Relaxed surfaces of ZnHfN2 (P3m1)

Miller indices refer to the conventional cell with roughly a = 3.2 Å, c = 5.2 Å. A slab's termination, or an adsorbate's site, needn't be the most stable one. Unless it was free, the lattice is the bulk crystal's, which may come from another functional.

A (10-13) slab (7 Hf, 14 N and 7 Zn atoms), relaxed in r2SCAN with the first 10 atoms held:
28
Lattice="3.246 0 0 1.623 9.9503 0 0 0 25.2994" pbc="T T F"
Hf 3.246 6.506 10.815
N 1.623 8.014 11.458
Zn 3.246 9.354 11.832
N 3.246 2.811 11.976
Hf 1.623 4.124 12.307
N 3.246 5.632 12.95
Zn 1.623 6.972 13.324
N 1.623 0.428 13.468
Hf 3.246 1.741 13.799
N 1.623 3.249 14.442
N 3.246 0.107 7.584
Hf 1.623 1.258 8.053
N 3.246 2.837 8.583
Zn 1.623 3.927 9.039
N 3.246 7.495 9.051
Hf 1.623 8.729 9.156
N 1.623 0.436 10.012
Zn 3.246 1.7 10.375
N 1.623 5.145 10.541
Zn 3.246 4.682 14.826
N 1.623 7.983 15
Hf 3.246 9.253 15.24
N 3.246 0.936 16.077
Zn 1.623 2.17 16.128
N 3.246 5.67 16.486
Hf 1.623 6.85 16.76
N 3.246 8.481 17.444
Zn 1.623 9.58 17.676
